Relaxed structures: P63/mmc CuScO2(11-22) on Ima2 Sr2In2O5(100)

1 cell of CuScO2(11-22) on 2 of Sr2In2O5(100), with [1-100] along [001]; the film is strained by +4.6% and +2.5% in the plane and −2.5% along its normal. The learned potential PET-MAD placed the film on the substrate, for up to three pairs of terminations. DFT then relaxed up to 6 Å on each side of the interface, with the rest of the substrate held and the rest of the film rigid, and the same atoms of each slab alone.

The interface (24 Cu, 24 In, 108 O, 24 Sc and 24 Sr atoms), relaxed in r2SCAN+rVV10:
204
Lattice="5.8194 0 0 0 12.1175 0 0 0 56" pbc="T T F"
O 2.901 3.75 6.847
O 2.901 9.808 6.847
In 2.843 5.621 7.182
In 2.843 11.68 7.182
O 2.644 0.558 8.866
O 2.644 6.617 8.866
O 5.486 2.569 9.058
O 5.486 8.628 9.058
Sr 3.045 2.961 9.241
Sr 3.045 9.02 9.241
Sr 0.003 0.275 9.538
Sr 0.003 6.334 9.538
O 1.442 4.578 10.868
O 4.338 4.659 10.88
O 1.442 10.637 10.868
O 4.338 10.718 10.88
In 5.775 3.071 11.069
In 5.775 9.13 11.069
In 2.863 0.038 11.213
In 2.863 6.096 11.213
O 1.397 1.531 11.418
O 1.397 7.59 11.418
O 4.327 1.492 11.498
O 4.327 7.551 11.498
Sr 2.935 3.174 12.834
Sr 0.026 5.915 12.834
Sr 2.935 9.232 12.834
Sr 0.026 11.973 12.834
O 5.522 3.508 13.328
O 2.612 5.58 13.328
O 5.522 9.567 13.328
O 2.612 11.639 13.328
In 3.099 0.377 15.099
O 5.189 0.711 15.099
O 2.279 2.318 15.099
In 0.189 2.652 15.099
In 3.099 6.436 15.099
O 5.189 6.77 15.099
O 2.279 8.377 15.099
In 0.189 8.711 15.099
O 5.522 3.508 16.871
O 2.612 5.58 16.871
O 5.522 9.567 16.871
O 2.612 11.639 16.871
Sr 2.935 3.174 17.365
Sr 0.026 5.915 17.365
Sr 2.935 9.232 17.365
Sr 0.026 11.973 17.365
O 4.338 1.479 18.795
O 1.429 1.55 18.795
O 4.338 7.538 18.795
O 1.429 7.609 18.795
In 2.86 0 19.063
In 5.77 3.029 19.063
In 2.86 6.059 19.063
In 5.77 9.088 19.063
O 1.429 4.509 19.33
O 4.338 4.579 19.33
O 1.429 10.568 19.33
O 4.338 10.638 19.33
Sr 0.026 0.144 20.76
Sr 2.935 2.885 20.76
Sr 0.026 6.203 20.76
Sr 2.935 8.944 20.76
O 2.612 0.479 21.254
O 5.522 2.551 21.254
O 2.612 6.537 21.254
O 5.522 8.61 21.254
In 0.189 3.407 23.026
O 2.279 3.741 23.026
O 5.189 5.347 23.026
In 3.099 5.682 23.026
In 0.189 9.465 23.026
O 2.279 9.8 23.026
O 5.189 11.406 23.026
In 3.099 11.74 23.026
O 2.612 0.479 24.797
O 5.522 2.551 24.797
O 2.612 6.537 24.797
O 5.522 8.61 24.797
Sr 0.047 0.233 25.28
Sr 0.061 6.161 25.268
Sr 2.876 8.94 25.306
Sr 2.944 2.891 25.374
O 4.368 10.679 26.464
O 4.399 4.732 26.739
O 1.455 4.529 26.814
In 5.693 9.118 26.809
In 2.84 6.091 27.017
O 1.395 10.517 27.037
In 2.887 12.053 27.001
In 5.777 3.081 27.081
O 1.294 7.606 27.13
O 1.433 1.499 27.22
O 4.349 1.503 27.2
O 4.234 7.722 27.361
Sr 5.751 6.059 28.737
Sr 5.735 12.002 28.722
Sr 2.643 8.972 28.896
Sr 2.978 2.639 28.969
O 3.368 11.458 29.079
O 5.461 3.545 29.193
O 2.475 6.44 29.234
O 1.28 1.208 30.279
O 0.946 10.158 30.464
Sc 0.246 2.814 30.915
O 2.136 3.935 30.933
In 2.353 11.638 30.87
O 5.309 7.569 30.998
In 2.726 5.911 31.125
O 4.252 1.807 31.318
Cu 5.168 6.021 31.858
Sc 0.109 9.214 32.046
Cu 4.444 0.148 32.092
O 4.038 10.453 32.087
O 4.992 4.251 32.234
Sc 3.117 3.014 32.476
O 1.922 8.273 32.763
O 1.204 2.258 32.929
Cu 1.136 0.466 33.27
Cu 1.933 6.588 33.378
O 1.165 10.775 33.477
O 2.076 4.778 33.659
Sc 3.056 9.694 33.759
Sc 0.181 3.701 33.962
O 4.982 8.803 34.078
O 4.089 2.741 34.328
Cu 5.046 7.036 34.57
Cu 4.098 0.931 34.684
O 4.069 11.25 35.037
O 5.021 5.263 35.074
Sc 0.159 10.264 35.272
Sc 3.094 4.266 35.392
O 2.086 9.331 35.668
O 1.182 3.281 35.768
Cu 2.093 7.546 36.112
Cu 1.159 1.488 36.185
O 2.113 5.758 36.558
O 1.159 11.818 36.559
Sc 0.181 4.757 36.852
Sc 3.092 10.817 36.852
O 4.071 3.757 37.146
O 5.022 9.817 37.146
Cu 4.068 1.951 37.601
Cu 5.024 8.011 37.603
O 4.069 0.148 38.066
O 5.022 6.206 38.066
Sc 3.091 5.205 38.359
Sc 0.182 11.264 38.36
O 1.161 4.205 38.653
O 2.112 10.264 38.653
Cu 1.158 2.398 39.109
Cu 2.115 8.458 39.111
O 1.159 0.595 39.574
O 2.113 6.653 39.574
Sc 0.181 5.652 39.867
Sc 3.092 11.712 39.868
O 4.071 4.652 40.161
O 5.022 10.711 40.161
Cu 4.068 2.846 40.617
Cu 5.024 8.905 40.618
O 4.069 1.042 41.082
O 5.022 7.1 41.081
Sc 0.182 0.042 41.376
Sc 3.091 6.099 41.375
O 1.161 5.099 41.669
O 2.112 11.158 41.669
Cu 1.158 3.293 42.124
Cu 2.115 9.352 42.126
O 1.159 1.49 42.59
O 2.113 7.547 42.589
Sc 3.092 0.489 42.883
Sc 0.181 6.546 42.883
O 4.071 5.546 43.177
O 5.022 11.606 43.177
Cu 4.062 3.759 43.607
Cu 5.004 9.804 43.588
O 4.066 1.965 44.036
O 5.012 8.011 44.058
Sc 3.096 7.008 44.319
Sc 0.152 1.053 44.417
O 2.106 0.006 44.692
O 1.164 6.093 44.687
Cu 1.19 4.294 45.129
Cu 2.125 10.327 45.063
O 1.165 2.485 45.517
O 2.113 8.554 45.51
Sc 3.061 1.552 45.832
Sc 0.176 7.592 45.987
O 5.017 0.485 46.195
O 4.075 6.569 46.184
Cu 3.964 4.762 46.517
Cu 4.907 10.787 46.52
O 4.055 2.989 46.957
O 4.822 9.03 46.965
Cu 1.254 11.597 46.966
Sc 3.082 7.996 47.17
Sc 0.179 2.197 47.616
O 1.358 7.055 47.587
O 2.104 1.012 47.668
Cu 1.431 5.254 47.902
O 1.457 3.543 48.473
Sc 3.141 2.389 48.7
O 4.9 1.805 49.154

The strained slab of P63/mmc CuScO2(11-22) alone (24 Cu, 48 O and 24 Sc atoms), relaxed in r2SCAN+rVV10:
96
Lattice="5.8194 0 0 0 12.1175 0 0 0 32" pbc="T T F"
O 1.999 3.404 6.714
Sc 0.231 2.841 7.174
O 4.385 1.682 7.409
Cu 4.333 12.086 7.949
O 5.014 4.223 8.19
Sc 3.099 3.028 8.252
O 4.262 10.294 8.286
Sc 0.169 9.367 8.693
O 1.149 2.253 8.927
Cu 4.183 5.761 8.9
O 1.903 8.328 8.915
Cu 1.048 0.484 9.363
Cu 2.003 6.576 9.35
O 2.106 4.771 9.671
O 1.16 10.794 9.679
Sc 3.086 9.768 9.881
Sc 0.152 3.698 10.033
O 4.082 2.759 10.353
O 5.026 8.813 10.363
Cu 4.104 0.953 10.737
Cu 5.04 7.041 10.807
O 5.017 5.249 11.182
O 4.075 11.273 11.177
Sc 3.065 4.198 11.455
Sc 0.188 10.36 11.544
O 1.162 3.284 11.832
O 2.103 9.35 11.817
Cu 1.145 1.493 12.27
Cu 2.104 7.56 12.274
O 2.115 5.761 12.692
O 1.162 11.82 12.692
Sc 0.183 4.76 12.985
Sc 3.094 10.82 12.986
O 4.074 3.76 13.279
O 5.024 9.819 13.279
Cu 4.07 1.954 13.735
Cu 5.027 8.013 13.736
O 4.072 0.15 14.2
O 5.025 6.208 14.2
Sc 3.093 5.207 14.493
Sc 0.185 11.267 14.494
O 1.164 4.207 14.787
O 2.115 10.266 14.787
Cu 1.161 2.401 15.243
Cu 2.117 8.46 15.244
O 1.162 0.597 15.708
O 2.115 6.655 15.707
Sc 0.183 5.654 16.001
Sc 3.094 11.714 16.002
O 4.074 4.654 16.295
O 5.024 10.713 16.295
Cu 4.07 2.848 16.75
Cu 5.027 8.907 16.752
O 4.072 1.045 17.215
O 5.025 7.102 17.215
Sc 0.185 0.044 17.509
Sc 3.093 6.101 17.509
O 1.164 5.101 17.802
O 2.115 11.161 17.802
Cu 1.161 3.295 18.258
Cu 2.117 9.355 18.26
O 1.162 1.492 18.723
O 2.115 7.55 18.723
Sc 3.094 0.491 19.017
Sc 0.183 6.549 19.016
O 4.074 5.549 19.31
O 5.024 11.608 19.31
Cu 4.064 3.761 19.741
Cu 5.006 9.806 19.721
O 4.068 1.967 20.17
O 5.015 8.014 20.192
Sc 3.099 7.01 20.452
Sc 0.154 1.055 20.55
O 2.108 0.008 20.825
O 1.167 6.095 20.821
Cu 2.127 10.33 21.197
Cu 1.193 4.296 21.262
O 2.116 8.556 21.643
O 1.168 2.487 21.651
Sc 3.063 1.554 21.966
Sc 0.178 7.594 22.121
O 5.019 0.487 22.329
O 4.077 6.572 22.318
Cu 3.967 4.764 22.65
Cu 4.909 10.79 22.654
O 4.058 2.991 23.09
O 4.824 9.033 23.099
Cu 1.256 11.599 23.099
Sc 3.084 7.998 23.304
Sc 0.181 2.2 23.75
O 1.36 7.057 23.721
O 2.106 1.014 23.801
Cu 1.434 5.256 24.036
O 1.46 3.545 24.607
Sc 3.144 2.392 24.834
O 4.903 1.808 25.288

The interface (24 Cu, 24 In, 108 O, 24 Sc and 24 Sr atoms), relaxed in r2SCAN+rVV10:
204
Lattice="5.8194 0 0 0 12.1175 0 0 0 56" pbc="T T F"
O 2.901 3.75 7.332
O 2.901 9.808 7.332
In 2.843 5.621 7.667
In 2.843 11.68 7.667
O 2.644 0.558 9.351
O 2.644 6.617 9.351
O 5.486 2.569 9.543
O 5.486 8.628 9.543
Sr 3.045 2.961 9.726
Sr 3.045 9.02 9.726
Sr 0.003 0.275 10.023
Sr 0.003 6.334 10.023
O 1.442 4.578 11.353
O 4.338 4.659 11.365
O 1.442 10.637 11.353
O 4.338 10.718 11.365
In 5.775 3.071 11.554
In 5.775 9.13 11.554
In 2.863 0.038 11.698
In 2.863 6.096 11.698
O 1.397 1.531 11.902
O 1.397 7.59 11.902
O 4.327 1.492 11.983
O 4.327 7.551 11.983
Sr 2.935 3.174 13.319
Sr 0.026 5.915 13.319
Sr 2.935 9.232 13.319
Sr 0.026 11.973 13.319
O 5.522 3.508 13.813
O 2.612 5.58 13.813
O 5.522 9.567 13.813
O 2.612 11.639 13.813
In 3.099 0.377 15.584
O 5.189 0.711 15.584
O 2.279 2.318 15.584
In 0.189 2.652 15.584
In 3.099 6.436 15.584
O 5.189 6.77 15.584
O 2.279 8.377 15.584
In 0.189 8.711 15.584
O 5.522 3.508 17.356
O 2.612 5.58 17.356
O 5.522 9.567 17.356
O 2.612 11.639 17.356
Sr 2.935 3.174 17.85
Sr 0.026 5.915 17.85
Sr 2.935 9.232 17.85
Sr 0.026 11.973 17.85
O 4.338 1.479 19.28
O 1.429 1.55 19.28
O 4.338 7.538 19.28
O 1.429 7.609 19.28
In 2.86 0 19.548
In 5.77 3.029 19.548
In 2.86 6.059 19.548
In 5.77 9.088 19.548
O 1.429 4.509 19.815
O 4.338 4.579 19.815
O 1.429 10.568 19.815
O 4.338 10.638 19.815
Sr 0.026 0.144 21.245
Sr 2.935 2.885 21.245
Sr 0.026 6.203 21.245
Sr 2.935 8.944 21.245
O 2.612 0.479 21.739
O 5.522 2.551 21.739
O 2.612 6.537 21.739
O 5.522 8.61 21.739
In 0.189 3.407 23.511
O 2.279 3.741 23.511
O 5.189 5.347 23.511
In 3.099 5.682 23.511
In 0.189 9.465 23.511
O 2.279 9.8 23.511
O 5.189 11.406 23.511
In 3.099 11.74 23.511
O 2.612 0.479 25.282
O 5.522 2.551 25.282
O 2.612 6.537 25.282
O 5.522 8.61 25.282
Sr 0.041 0.195 25.749
Sr 2.953 2.848 25.746
Sr 5.792 6.199 25.807
Sr 2.874 8.904 25.767
O 1.466 4.454 26.961
O 4.287 10.628 27.052
In 5.68 9.133 27.422
In 2.887 0.009 27.464
In 5.81 3.098 27.507
In 2.731 6.037 27.541
O 1.346 10.626 27.51
O 1.454 1.548 27.583
O 4.307 1.616 27.606
O 4.4 4.681 27.651
O 1.288 7.635 27.699
O 4.159 7.635 27.715
Sr 5.746 0.288 29.113
Sr 2.826 3.076 29.205
Sr 2.823 9.247 29.176
Sr 5.595 6.318 29.356
O 2.076 5.504 29.563
O 3.377 11.753 29.57
O 0.296 2.663 29.923
O 5.275 8.959 30.138
Cu 0.327 10.384 30.958
O 1.061 0.025 31.394
O 4.186 6.367 31.422
In 2.365 5.479 31.588
In 3.074 11.634 31.58
O 2.593 3.346 31.693
O 2.746 9.479 31.725
Sc 0.709 2.19 31.768
Sc 4.55 8.262 31.944
O 4.573 1.141 32.297
O 0.731 7.211 32.313
Cu 0.06 5.512 32.691
O 5.68 3.686 33.015
Cu 5.216 11.633 32.979
O 5.441 9.77 33.187
Sc 3.742 2.726 33.296
Sc 1.563 8.769 33.341
O 1.904 1.73 33.74
O 3.38 7.812 33.81
Cu 3.148 6.049 34.283
Cu 2.135 12.103 34.256
O 2.939 4.251 34.565
O 2.355 10.313 34.599
Sc 0.977 3.229 34.838
Sc 4.306 9.285 34.924
O 4.908 2.27 35.185
O 0.396 8.313 35.234
Cu 5.028 0.482 35.614
Cu 0.27 6.531 35.657
O 0.121 4.738 36.04
O 5.164 10.82 36.071
Sc 4.013 3.746 36.352
Sc 1.272 9.815 36.364
O 2.084 2.795 36.66
O 3.195 8.856 36.697
Cu 2.163 1.014 37.099
Cu 3.119 7.072 37.098
O 3.118 5.269 37.563
O 2.164 11.327 37.562
Sc 1.185 4.268 37.857
Sc 4.096 10.326 37.856
O 5.075 3.268 38.15
O 0.206 9.326 38.15
Cu 5.072 1.462 38.607
Cu 0.209 7.52 38.605
O 0.208 5.716 39.07
O 5.074 11.774 39.07
Sc 4.095 4.715 39.364
Sc 1.187 10.773 39.363
O 2.165 3.715 39.657
O 3.116 9.773 39.657
Cu 2.163 1.909 40.115
Cu 3.119 7.967 40.113
O 2.164 0.104 40.578
O 3.118 6.164 40.578
Sc 1.185 5.163 40.872
Sc 4.096 11.22 40.871
O 5.075 4.162 41.165
O 0.206 10.22 41.165
Cu 5.072 2.356 41.622
Cu 0.209 8.414 41.621
O 5.074 0.551 42.086
O 0.208 6.611 42.086
Sc 4.095 5.61 42.38
Sc 1.187 11.667 42.379
O 2.165 4.609 42.673
O 3.116 10.668 42.673
Cu 2.163 2.803 43.13
Cu 3.119 8.861 43.129
O 2.164 0.998 43.593
O 3.118 7.058 43.594
Sc 4.091 0.055 43.903
Sc 1.193 6.123 43.943
O 5.083 5.093 44.179
O 0.195 11.165 44.19
Cu 5.081 3.305 44.638
Cu 0.17 9.35 44.596
O 0.193 7.569 45.049
O 5.06 1.503 45.074
Sc 1.147 0.519 45.314
Sc 4.128 6.552 45.349
O 2.178 5.644 45.724
O 3.095 11.681 45.697
Cu 3.166 9.865 46.008
Cu 2.118 3.85 46.058
O 2.121 2.052 46.501
O 3.164 8.102 46.46
Sc 4.063 1.151 47.017
Sc 1.231 7.188 47.098
O 0.161 0.055 47.203
O 5.098 6.087 47.21
Cu 5.16 4.264 47.471
Cu 0.111 10.355 47.546
O 5.226 2.519 47.989
O 5.807 8.626 47.976
Cu 2.425 10.95 48.001
Sc 1.158 1.522 48.164
Sc 4.073 7.527 48.203
O 2.876 0.56 48.597
O 2.341 6.879 48.656

The strained slab of P63/mmc CuScO2(11-22) alone (24 Cu, 48 O and 24 Sc atoms), relaxed in r2SCAN+rVV10:
96
Lattice="5.8194 0 0 0 12.1175 0 0 0 30.24" pbc="T T F"
O 2.928 2.94 6.592
O 2.377 9.248 6.647
Sc 1.196 2.288 7.054
Sc 4.1 8.298 7.075
Cu 2.816 10.976 7.229
O 5.288 1.191 7.285
O 0.026 7.301 7.266
Cu 5.135 11.585 7.703
Cu 0.116 5.561 7.772
O 0.178 3.739 8.025
O 5.101 9.767 8.035
Sc 4.041 2.647 8.153
Sc 1.193 8.665 8.23
O 3.139 7.776 8.748
O 2.109 1.729 8.796
Cu 3.146 5.984 9.188
Cu 2.114 12.081 9.226
O 3.085 4.188 9.513
O 2.175 10.273 9.543
Sc 1.138 3.278 9.898
Sc 4.121 9.299 9.929
O 5.074 2.267 10.194
O 0.204 8.332 10.172
Cu 5.087 0.486 10.635
Cu 0.19 6.534 10.598
O 0.178 4.745 11.044
O 5.072 10.793 11.031
Sc 4.07 3.724 11.306
Sc 1.176 9.791 11.34
O 2.142 2.782 11.677
O 3.106 8.841 11.672
Cu 2.145 0.991 12.092
Cu 3.102 7.049 12.091
O 3.1 5.246 12.556
O 2.147 11.304 12.555
Sc 1.168 4.245 12.85
Sc 4.079 10.303 12.849
O 5.057 3.244 13.143
O 0.188 9.303 13.143
Cu 5.055 1.438 13.6
Cu 0.192 7.497 13.598
O 0.191 5.693 14.063
O 5.057 11.751 14.063
Sc 4.077 4.692 14.357
Sc 1.169 10.75 14.357
O 2.147 3.692 14.651
O 3.098 9.75 14.651
Cu 2.145 1.886 15.108
Cu 3.102 7.944 15.106
O 2.147 0.081 15.571
O 3.1 6.14 15.571
Sc 1.168 5.139 15.865
Sc 4.079 11.197 15.864
O 5.057 4.139 16.158
O 0.188 10.197 16.158
Cu 5.055 2.333 16.616
Cu 0.192 8.391 16.614
O 5.057 0.528 17.079
O 0.191 6.588 17.079
Sc 4.077 5.587 17.373
Sc 1.169 11.644 17.372
O 2.147 4.586 17.666
O 3.098 10.644 17.666
Cu 2.145 2.78 18.123
Cu 3.102 8.838 18.122
O 2.147 0.975 18.586
O 3.1 7.035 18.587
Sc 4.074 0.032 18.896
Sc 1.175 6.1 18.936
O 5.065 5.07 19.172
O 0.177 11.141 19.183
Cu 5.064 3.281 19.631
Cu 0.152 9.326 19.589
O 0.175 7.545 20.042
O 5.043 1.48 20.067
Sc 1.129 0.496 20.307
Sc 4.11 6.529 20.342
O 2.16 5.621 20.717
O 3.078 11.658 20.69
Cu 3.149 9.842 21.001
Cu 2.1 3.827 21.051
O 2.103 2.028 21.494
O 3.146 8.079 21.453
Sc 4.046 1.128 22.01
Sc 1.214 7.165 22.091
O 0.143 0.032 22.196
O 5.08 6.064 22.203
Cu 5.143 4.241 22.464
Cu 0.093 10.332 22.539
O 5.208 2.496 22.982
O 5.79 8.603 22.969
Cu 2.407 10.926 22.994
Sc 1.14 1.499 23.157
Sc 4.056 7.503 23.196
O 2.858 0.536 23.59
O 2.323 6.856 23.649

The interface (24 Cu, 24 In, 108 O, 24 Sc and 24 Sr atoms), relaxed in r2SCAN+rVV10:
204
Lattice="5.8194 0 0 0 12.1175 0 0 0 56" pbc="T T F"
O 2.901 3.75 6.921
O 2.901 9.808 6.921
In 2.843 5.621 7.255
In 2.843 11.68 7.255
O 2.644 0.558 8.939
O 2.644 6.617 8.939
O 5.486 2.569 9.131
O 5.486 8.628 9.131
Sr 3.045 2.961 9.315
Sr 3.045 9.02 9.315
Sr 0.003 0.275 9.611
Sr 0.003 6.334 9.611
O 1.442 4.578 10.942
O 1.442 10.637 10.942
O 4.338 4.659 10.954
O 4.338 10.718 10.954
In 5.775 3.071 11.143
In 5.775 9.13 11.143
In 2.863 0.038 11.286
In 2.863 6.096 11.286
O 1.397 1.531 11.491
O 1.397 7.59 11.491
O 4.327 1.492 11.572
O 4.327 7.551 11.572
Sr 2.935 3.174 12.907
Sr 0.026 5.915 12.907
Sr 2.935 9.232 12.907
Sr 0.026 11.973 12.907
O 5.522 3.508 13.401
O 2.612 5.58 13.401
O 5.522 9.567 13.401
O 2.612 11.639 13.401
In 3.099 0.377 15.173
O 5.189 0.711 15.173
O 2.279 2.318 15.173
In 0.189 2.652 15.173
In 3.099 6.436 15.173
O 5.189 6.77 15.173
O 2.279 8.377 15.173
In 0.189 8.711 15.173
O 5.522 3.508 16.944
O 2.612 5.58 16.944
O 5.522 9.567 16.944
O 2.612 11.639 16.944
Sr 2.935 3.174 17.438
Sr 0.026 5.915 17.438
Sr 2.935 9.232 17.438
Sr 0.026 11.973 17.438
O 4.338 1.479 18.869
O 1.429 1.55 18.869
O 4.338 7.538 18.869
O 1.429 7.609 18.869
In 2.86 0 19.136
In 5.77 3.029 19.136
In 2.86 6.059 19.136
In 5.77 9.088 19.136
O 1.429 4.509 19.403
O 4.338 4.579 19.403
O 1.429 10.568 19.403
O 4.338 10.638 19.403
Sr 0.026 0.144 20.834
Sr 2.935 2.885 20.834
Sr 0.026 6.203 20.834
Sr 2.935 8.944 20.834
O 2.612 0.479 21.328
O 5.522 2.551 21.328
O 2.612 6.537 21.328
O 5.522 8.61 21.328
In 0.189 3.407 23.099
O 2.279 3.741 23.099
O 5.189 5.347 23.099
In 3.099 5.682 23.099
In 0.189 9.465 23.099
O 2.279 9.8 23.099
O 5.189 11.406 23.099
In 3.099 11.74 23.099
O 2.612 0.479 24.871
O 5.522 2.551 24.871
O 2.612 6.537 24.871
O 5.522 8.61 24.871
Sr 2.926 2.822 25.285
Sr 5.818 0.159 25.401
Sr 0.064 6.232 25.361
Sr 2.903 9.026 25.386
O 4.271 4.549 26.442
O 1.335 10.604 26.785
In 2.976 6.104 26.898
O 4.244 10.521 26.942
In 5.732 3.109 27.032
In 2.828 0.009 27.069
O 1.44 1.662 27.144
O 1.427 4.703 27.099
In 5.771 9.072 27.209
O 4.366 1.44 27.318
O 1.606 7.672 27.429
O 4.516 7.364 27.51
Sr 2.892 3.17 28.604
Sr 0.037 12.011 28.848
Sr 2.845 9.323 28.932
O 5.231 3.814 28.996
Sr 0.314 6.024 28.967
O 2.502 11.722 29.156
O 5.698 9.418 29.457
O 1.446 2.121 30.301
Cu 5.439 2.578 30.403
O 2.403 5.16 30.39
In 2.9 0.509 30.946
O 4.716 11.668 31.085
O 3.318 8.49 31.269
O 3.822 2.459 31.413
Sc 5.271 9.765 31.382
In 3.548 6.448 31.517
Sc 1.93 3.555 31.674
O 1.305 10.629 31.993
O 0.146 4.534 32.194
Cu 0.179 6.316 32.443
Cu 0.93 0.202 32.576
O 0.322 8.115 32.688
O 0.946 2.009 32.969
Sc 2.268 9.194 32.986
Sc 4.904 3.028 33.136
O 4.132 10.044 33.436
O 2.988 3.995 33.5
Cu 4.072 11.824 33.912
Cu 3.047 5.753 33.992
O 3.158 7.556 34.242
O 3.957 1.507 34.307
Sc 5.12 8.619 34.529
Sc 2.022 2.489 34.648
O 1.207 9.529 34.882
O 0.102 3.486 35.014
Cu 1.156 11.317 35.332
Cu 0.167 5.274 35.408
O 0.219 7.077 35.743
O 1.1 0.982 35.796
Sc 4.987 1.954 36.089
Sc 2.143 8.067 36.057
O 3.069 2.948 36.435
O 4.071 9.005 36.375
Cu 3.087 4.734 36.818
Cu 4.044 10.792 36.819
O 4.042 0.479 37.282
O 3.088 6.537 37.283
Sc 2.11 1.481 37.576
Sc 5.021 7.538 37.577
O 0.181 2.481 37.87
O 1.131 8.539 37.87
Cu 0.177 4.287 38.325
Cu 1.134 10.345 38.327
O 1.132 0.032 38.79
O 0.179 6.09 38.79
Sc 5.02 1.033 39.084
Sc 2.111 7.091 39.084
O 3.091 2.033 39.377
O 4.041 8.091 39.377
Cu 3.087 3.84 39.833
Cu 4.044 9.898 39.835
O 3.088 5.643 40.298
O 4.042 11.703 40.298
Sc 2.11 0.586 40.591
Sc 5.021 6.644 40.592
O 0.181 1.586 40.885
O 1.131 7.644 40.885
Cu 0.177 3.392 41.341
Cu 1.134 9.45 41.342
O 0.179 5.196 41.806
O 1.132 11.255 41.805
Sc 5.02 0.139 42.099
Sc 2.111 6.196 42.1
O 3.091 1.139 42.393
O 4.041 7.197 42.393
Cu 3.087 2.945 42.848
Cu 4.044 9.003 42.85
O 3.088 4.748 43.313
O 4.042 10.808 43.313
Sc 5.018 5.739 43.572
Sc 2.113 11.757 43.647
O 0.182 0.622 43.913
O 1.129 6.695 43.916
Cu 0.203 2.42 44.28
Cu 1.109 8.494 44.356
O 0.213 4.22 44.706
O 1.128 10.289 44.783
Sc 2.132 5.272 45.134
Sc 5.023 11.276 45.057
O 3.097 0.082 45.435
O 4.059 6.144 45.441
Cu 4.11 7.949 45.769
Cu 3.167 1.871 45.901
O 4.039 9.722 46.227
O 3.099 3.727 46.261
Sc 5.076 4.526 46.434
Sc 2.1 10.66 46.737
O 0.169 11.681 46.933
O 1.063 5.603 46.955
Cu 0.969 7.447 47.187
Cu 5.757 1.346 47.305
O 0.025 3.128 47.587
O 0.923 9.206 47.661
Sc 1.885 3.694 47.945
Sc 5.005 10.254 47.898
O 3.277 11.182 48.332
Cu 3.103 0.88 48.6
O 2.787 2.566 49.086

The strained slab of P63/mmc CuScO2(11-22) alone (24 Cu, 48 O and 24 Sc atoms), relaxed in r2SCAN+rVV10:
96
Lattice="5.8194 0 0 0 12.1175 0 0 0 32" pbc="T T F"
O 4.305 11.215 6.759
Cu 4.028 0.793 7.245
O 3.845 2.601 7.532
Sc 5.239 10.133 7.911
Sc 2.13 3.545 7.952
O 0.391 4.589 8.195
O 1.289 10.681 8.26
Cu 1.379 0.332 8.588
Cu 0.329 6.356 8.64
O 1.154 2.12 8.924
O 0.243 8.199 8.88
Sc 5.03 3.132 9.109
Sc 2.043 9.27 9.409
O 3.098 4.072 9.629
O 4.023 10.072 9.591
Cu 3.951 11.922 9.943
Cu 3.022 5.842 10.076
O 4.019 1.592 10.418
O 3.061 7.644 10.388
Sc 4.993 8.514 10.695
Sc 2.11 2.53 10.795
O 0.181 3.499 11.069
O 1.088 9.567 11.142
Cu 0.189 5.29 11.484
Cu 1.127 11.365 11.562
O 1.13 1.048 11.922
O 0.177 7.087 11.915
Sc 5.015 2.02 12.197
Sc 2.11 8.039 12.261
O 4.031 9.03 12.533
O 3.093 2.985 12.574
Cu 3.084 4.77 12.976
Cu 4.041 10.829 12.977
O 4.039 0.516 13.441
O 3.086 6.574 13.441
Sc 2.107 1.517 13.734
Sc 5.018 7.575 13.735
O 0.178 2.517 14.028
O 1.129 8.575 14.028
Cu 0.175 4.323 14.484
Cu 1.131 10.381 14.485
O 1.129 0.069 14.948
O 0.176 6.127 14.949
Sc 5.017 1.07 15.242
Sc 2.108 7.127 15.242
O 3.088 2.07 15.536
O 4.038 8.128 15.536
Cu 3.084 3.876 15.991
Cu 4.041 9.934 15.993
O 3.086 5.679 16.456
O 4.039 11.739 16.456
Sc 2.107 0.623 16.75
Sc 5.018 6.68 16.75
O 0.178 1.623 17.043
O 1.129 7.681 17.044
Cu 0.175 3.429 17.499
Cu 1.131 9.487 17.501
O 0.176 5.232 17.964
O 1.129 11.292 17.964
Sc 5.017 0.175 18.257
Sc 2.108 6.233 18.258
O 3.088 1.175 18.551
O 4.038 7.234 18.551
Cu 3.084 2.982 19.007
Cu 4.041 9.04 19.008
O 3.086 4.785 19.472
O 4.039 10.845 19.472
Sc 5.015 5.775 19.73
Sc 2.11 11.793 19.805
O 0.18 0.658 20.071
O 1.126 6.731 20.074
Cu 0.2 2.457 20.438
Cu 1.107 8.531 20.514
O 0.21 4.256 20.864
O 1.125 10.325 20.941
Sc 5.021 11.312 21.215
Sc 2.129 5.309 21.293
O 3.094 0.118 21.594
O 4.056 6.181 21.6
Cu 4.107 7.986 21.927
Cu 3.165 1.908 22.059
O 3.096 3.763 22.42
O 4.036 9.759 22.386
Sc 5.074 4.563 22.592
Sc 2.097 10.696 22.895
O 1.06 5.639 23.113
O 0.166 11.718 23.092
Cu 0.966 7.484 23.346
Cu 5.755 1.382 23.464
O 0.023 3.164 23.745
O 0.92 9.242 23.82
Sc 1.882 3.731 24.103
Sc 5.002 10.29 24.057
O 3.274 11.218 24.491
Cu 3.1 0.916 24.759
O 2.784 2.602 25.244
